Relaxed structures: Pnnm PtO2(010) on R-3m Bi2GeTe4(0001)

5 cells of PtO2(010) on 4 of Bi2GeTe4(0001), with [100] along [1-210]; the film is strained by −3.8% and −4.8% in the plane and +5.2% along its normal. The learned potential PET-MAD placed the film on the substrate, for up to three pairs of terminations. DFT then relaxed up to 6 Å on each side of the interface, with the rest of the substrate held and the rest of the film rigid, and the same atoms of each slab alone.

The interface (16 Bi, 8 Ge, 100 O, 50 Pt and 32 Te atoms), relaxed in r2SCAN+rVV10:
206
Lattice="4.3326 0 0 0 15.0085 0 0 0 64.8" pbc="T T F"
Te 2.169 1.252 6.875
Te 0.003 5.005 6.875
Te 2.169 8.757 6.875
Te 0.003 12.509 6.875
Bi 0.006 0.001 8.618
Bi 2.172 3.754 8.618
Bi 0.006 7.506 8.618
Bi 2.172 11.258 8.618
Te 0.002 2.503 10.726
Te 2.168 6.255 10.726
Te 0.002 10.007 10.726
Te 2.168 13.759 10.726
Ge 2.166 1.251 12.363
Ge 0 5.003 12.363
Ge 2.166 8.755 12.363
Ge 0 12.507 12.363
Te 0 0 14.01
Te 2.166 3.752 14.01
Te 0 7.504 14.01
Te 2.166 11.256 14.01
Bi 0 2.501 16.103
Bi 2.166 6.254 16.103
Bi 0 10.006 16.103
Bi 2.166 13.758 16.103
Te 2.166 1.251 17.849
Te 0 5.003 17.849
Te 2.166 8.755 17.849
Te 0 12.507 17.849
Te 0 0 20.97
Te 2.166 3.752 20.97
Te 0 7.504 20.97
Te 2.166 11.256 20.97
Bi 0 2.501 22.715
Bi 2.166 6.254 22.715
Bi 0 10.006 22.715
Bi 2.166 13.758 22.715
Te 2.166 1.251 24.808
Te 0 5.003 24.808
Te 2.166 8.755 24.808
Te 0 12.507 24.808
Ge 0 0 26.455
Ge 2.166 3.752 26.455
Ge 0 7.504 26.455
Ge 2.166 11.256 26.455
Te 2.142 6.24 28.04
Te 0.029 2.487 28.064
Te 0.01 9.988 28.086
Te 2.15 13.744 28.069
Bi 2.186 1.209 30.242
Bi 4.322 5.009 30.192
Bi 2.148 8.699 30.245
Bi 4.327 12.489 30.189
Te 2.117 3.747 31.889
Te 2.124 11.213 31.897
Te 0.017 7.455 31.985
Te 0.058 14.992 31.992
O 2.788 5.884 34.326
O 2.794 8.925 34.343
O 2.994 2.881 34.391
O 3.041 11.913 34.409
O 2.845 14.895 34.379
Pt 2.538 7.394 35.544
Pt 2.608 1.401 35.59
Pt 2.598 4.406 35.571
Pt 2.605 10.394 35.584
Pt 2.622 13.395 35.6
O 4.315 1.397 36.699
O 4.314 4.386 36.687
O 4.304 7.404 36.665
O 4.307 10.417 36.698
O 4.325 13.4 36.703
O 2.168 2.907 36.816
O 2.129 5.903 36.792
O 2.136 8.888 36.795
O 2.175 11.894 36.831
O 2.132 14.904 36.811
Pt 0.52 2.898 37.926
Pt 0.496 5.901 37.911
Pt 0.503 8.9 37.913
Pt 0.524 11.902 37.934
Pt 0.505 14.906 37.93
O 1.071 1.394 39.108
O 3.244 2.897 39.142
O 1.067 4.406 39.1
O 3.226 5.899 39.135
O 1.061 7.399 39.09
O 3.234 8.899 39.137
O 1.068 10.395 39.106
O 3.247 11.902 39.146
O 1.068 13.41 39.112
O 3.233 14.903 39.146
Pt 2.658 1.397 40.305
Pt 2.655 4.398 40.301
Pt 2.651 7.4 40.299
Pt 2.658 10.4 40.303
Pt 2.657 13.402 40.306
O 4.251 1.398 41.494
O 2.084 2.897 41.474
O 4.251 4.399 41.494
O 2.084 5.898 41.474
O 4.251 7.401 41.494
O 2.084 8.9 41.474
O 4.251 10.403 41.494
O 2.084 11.902 41.474
O 4.251 13.404 41.494
O 2.084 14.904 41.474
Pt 0.492 2.893 42.673
Pt 0.492 5.895 42.673
Pt 0.492 8.896 42.673
Pt 0.492 11.898 42.673
Pt 0.492 14.9 42.673
O 1.068 1.386 43.851
O 3.235 2.886 43.874
O 1.068 4.388 43.851
O 3.235 5.888 43.874
O 1.068 7.39 43.851
O 3.235 8.889 43.874
O 1.068 10.391 43.851
O 3.235 11.891 43.874
O 1.068 13.393 43.851
O 3.235 14.893 43.874
Pt 2.659 1.391 45.053
Pt 2.659 4.393 45.053
Pt 2.659 7.394 45.053
Pt 2.659 10.396 45.053
Pt 2.659 13.398 45.053
O 2.084 2.897 46.232
O 2.084 5.898 46.232
O 2.084 8.9 46.232
O 2.084 11.902 46.232
O 2.084 14.904 46.232
O 4.251 1.398 46.253
O 4.251 4.399 46.253
O 4.251 7.401 46.253
O 4.251 10.403 46.253
O 4.251 13.404 46.253
Pt 0.492 2.893 47.431
Pt 0.492 5.895 47.431
Pt 0.492 8.896 47.431
Pt 0.492 11.898 47.431
Pt 0.492 14.9 47.431
O 1.068 1.386 48.61
O 3.235 2.886 48.633
O 1.068 4.388 48.61
O 3.235 5.888 48.633
O 1.068 7.39 48.61
O 3.235 8.889 48.633
O 1.068 10.391 48.61
O 3.235 11.891 48.633
O 1.068 13.393 48.61
O 3.235 14.893 48.633
Pt 2.659 1.391 49.811
Pt 2.659 4.393 49.811
Pt 2.659 7.394 49.811
Pt 2.659 10.396 49.811
Pt 2.659 13.398 49.811
O 4.251 1.398 51.011
O 2.084 2.897 50.99
O 4.251 4.399 51.011
O 2.084 5.898 50.99
O 4.251 7.401 51.011
O 2.084 8.9 50.99
O 4.251 10.403 51.011
O 2.084 11.902 50.99
O 4.251 13.404 51.011
O 2.084 14.904 50.99
Pt 0.492 2.893 52.19
Pt 0.492 5.895 52.19
Pt 0.492 8.896 52.19
Pt 0.492 11.898 52.19
Pt 0.492 14.9 52.19
O 1.067 1.392 53.364
O 3.219 2.893 53.366
O 1.067 4.394 53.364
O 3.219 5.895 53.366
O 1.067 7.395 53.364
O 3.219 8.896 53.366
O 1.067 10.397 53.364
O 3.219 11.898 53.366
O 1.067 13.399 53.364
O 3.219 14.9 53.366
Pt 2.665 1.393 54.559
Pt 2.665 4.395 54.559
Pt 2.665 7.397 54.559
Pt 2.665 10.398 54.559
Pt 2.665 13.4 54.559
O 4.301 1.396 55.655
O 4.301 4.398 55.655
O 4.301 7.4 55.655
O 4.301 10.401 55.655
O 4.301 13.403 55.655
O 2.144 2.893 55.833
O 2.144 5.894 55.833
O 2.144 8.896 55.833
O 2.144 11.898 55.833
O 2.144 14.9 55.833
Pt 0.425 2.899 56.878
Pt 0.425 5.901 56.878
Pt 0.425 8.902 56.878
Pt 0.425 11.904 56.878
Pt 0.425 14.906 56.878
O 0.716 1.395 58.069
O 0.716 4.397 58.069
O 0.716 7.399 58.069
O 0.716 10.401 58.069
O 0.716 13.402 58.069

The strained slab of Pnnm PtO2(010) alone (100 O and 50 Pt atoms), relaxed in r2SCAN+rVV10:
150
Lattice="4.3326 0 0 0 15.0085 0 0 0 38.4" pbc="T T F"
O 2.905 2.896 7.342
O 2.905 5.898 7.342
O 2.905 8.899 7.342
O 2.905 11.901 7.342
O 2.905 14.903 7.342
Pt 2.603 1.396 8.525
Pt 2.603 4.398 8.525
Pt 2.603 7.399 8.525
Pt 2.603 10.402 8.525
Pt 2.603 13.403 8.525
O 4.294 1.394 9.656
O 2.123 2.896 9.747
O 4.294 4.395 9.656
O 2.122 5.898 9.747
O 4.294 7.397 9.656
O 2.122 8.9 9.746
O 4.294 10.399 9.656
O 2.122 11.902 9.747
O 4.294 13.401 9.656
O 2.122 14.904 9.747
Pt 0.497 2.895 10.881
Pt 0.496 5.896 10.881
Pt 0.496 8.898 10.881
Pt 0.496 11.9 10.881
Pt 0.496 14.901 10.881
O 1.052 1.393 12.059
O 3.225 2.894 12.096
O 1.052 4.395 12.06
O 3.225 5.896 12.095
O 1.052 7.397 12.059
O 3.224 8.898 12.095
O 1.053 10.398 12.058
O 3.224 11.9 12.095
O 1.052 13.4 12.059
O 3.225 14.902 12.096
Pt 2.643 1.394 13.258
Pt 2.643 4.395 13.258
Pt 2.643 7.397 13.258
Pt 2.643 10.399 13.258
Pt 2.643 13.401 13.258
O 4.239 1.395 14.45
O 2.072 2.894 14.429
O 4.239 4.397 14.45
O 2.072 5.896 14.429
O 4.239 7.399 14.45
O 2.072 8.898 14.429
O 4.239 10.4 14.45
O 2.072 11.9 14.429
O 4.239 13.402 14.45
O 2.072 14.901 14.429
Pt 0.479 2.891 15.629
Pt 0.479 5.892 15.629
Pt 0.479 8.894 15.629
Pt 0.479 11.896 15.629
Pt 0.479 14.897 15.629
O 1.056 1.384 16.807
O 3.222 2.884 16.83
O 1.056 4.386 16.807
O 3.222 5.885 16.83
O 1.056 7.387 16.807
O 3.222 8.887 16.83
O 1.056 10.389 16.807
O 3.222 11.889 16.83
O 1.056 13.391 16.807
O 3.222 14.89 16.83
Pt 2.647 1.388 18.008
Pt 2.647 4.39 18.008
Pt 2.647 7.392 18.008
Pt 2.647 10.394 18.008
Pt 2.647 13.395 18.008
O 4.239 1.395 19.208
O 2.072 2.894 19.187
O 4.239 4.397 19.208
O 2.072 5.896 19.187
O 4.239 7.399 19.208
O 2.072 8.898 19.187
O 4.239 10.4 19.208
O 2.072 11.9 19.187
O 4.239 13.402 19.208
O 2.072 14.901 19.187
Pt 0.479 2.891 20.387
Pt 0.479 5.892 20.387
Pt 0.479 8.894 20.387
Pt 0.479 11.896 20.387
Pt 0.479 14.897 20.387
O 1.056 1.384 21.565
O 3.222 2.884 21.588
O 1.056 4.386 21.565
O 3.222 5.885 21.588
O 1.056 7.387 21.565
O 3.222 8.887 21.588
O 1.056 10.389 21.565
O 3.222 11.889 21.588
O 1.056 13.391 21.565
O 3.222 14.89 21.588
Pt 2.647 1.388 22.767
Pt 2.647 4.39 22.767
Pt 2.647 7.392 22.767
Pt 2.647 10.394 22.767
Pt 2.647 13.395 22.767
O 2.072 2.894 23.946
O 2.072 5.896 23.946
O 2.072 8.898 23.946
O 2.072 11.9 23.946
O 2.072 14.901 23.946
O 4.239 1.395 23.966
O 4.239 4.397 23.966
O 4.239 7.399 23.966
O 4.239 10.4 23.966
O 4.239 13.402 23.966
Pt 0.479 2.891 25.145
Pt 0.479 5.892 25.145
Pt 0.479 8.894 25.145
Pt 0.479 11.896 25.145
Pt 0.479 14.897 25.145
O 1.055 1.389 26.319
O 3.207 2.891 26.322
O 1.055 4.391 26.319
O 3.207 5.892 26.322
O 1.055 7.393 26.319
O 3.207 8.894 26.322
O 1.055 10.395 26.319
O 3.207 11.896 26.322
O 1.055 13.396 26.319
O 3.207 14.897 26.322
Pt 2.652 1.391 27.514
Pt 2.652 4.393 27.514
Pt 2.652 7.394 27.514
Pt 2.652 10.396 27.514
Pt 2.652 13.398 27.514
O 4.289 1.394 28.611
O 4.289 4.396 28.611
O 4.289 7.397 28.611
O 4.289 10.399 28.611
O 4.289 13.401 28.611
O 2.131 2.89 28.789
O 2.131 5.892 28.789
O 2.131 8.894 28.789
O 2.131 11.896 28.789
O 2.131 14.897 28.789
Pt 0.413 2.897 29.833
Pt 0.413 5.898 29.833
Pt 0.413 8.9 29.833
Pt 0.413 11.902 29.833
Pt 0.413 14.903 29.833
O 0.704 1.393 31.024
O 0.704 4.395 31.024
O 0.704 7.397 31.024
O 0.704 10.398 31.024
O 0.704 13.4 31.024
